Computed properties of Y2OTe2 (P-6m2)

Y2OTe2 was modelled from Y2STe2 (P-6m2; itself a randomly generated crystal) by replacing S by O.

How was it computed?
Structure relaxed by PBE in the program VASP. Also run on that structure: the hybrid HSEsol (VASP). Relaxed separately: the machine-learned potential MACE-MPA-0 and r2SCAN (VASP).

Computing times, on virtual CPUs of a shared server
Method | k-points | One run
PBE (VASP) | 6×6×3 | 36 s on 1 CPU
r2SCAN (VASP) | 6×6×3 | 1.7 min on 1 CPU
HSEsol (VASP) | 4×4×2 | 3.1 min on 2 CPUs
MACE-MPA-0 | n/a | under 1 s on 1 CPU
One run is the wall time to compute the 5-atom cell from scratch, at fixed geometry with those k-points, plus any analysis of its bands, orbitals and charges, which differs between methods.

Spin-orbit coupling is left out of the properties listed below, though the crystal holds Te.

What does the calculation predict?
Property | PBE | HSEsol | MACE-MPA-0 | r2SCAN
Band gap (eV) | 0.56 | 1.14 | n/a | 0.88
Formation energy (eV/atom) | −1.903 | n/a | −1.900 | −2.154
Volume per atom (Å³) | 27.92 | n/a | 27.80 | 27.80
Bulk modulus (GPa) | 59 | n/a | 50 | n/a
Harmonic-mean electron mass (m_e) | 0.484 | n/a | n/a | 0.539
Harmonic-mean hole mass (m_e) | 0.57 | n/a | n/a | 0.56
Shear modulus (GPa) | 21 | n/a | 6 | n/a
Debye temperature from elasticity (K) | 219 | n/a | 120 | n/a

In PBE the gap is indirect; the valence edge is mainly Te p and Y d; the conduction edge is mainly Y d.

What is known of its stability?
At 0 K, PBE finds no imaginary vibration at the zone centre.

Where are the atoms?
data_Y2OTe2
_symmetry_space_group_name_H-M 'P-6m2'
_symmetry_Int_Tables_number 187
_cell_length_a 4.005
_cell_length_b 4.005
_cell_length_c 10.05
_cell_angle_alpha 90
_cell_angle_beta 90
_cell_angle_gamma 120
loop_
_atom_site_label
_atom_site_fract_x
_atom_site_fract_y
_atom_site_fract_z
O1 0 0 0.5
Y1 0.3333 0.6667 0
Y2 0.6667 0.3333 0.5
Te1 0.6667 0.3333 0.1929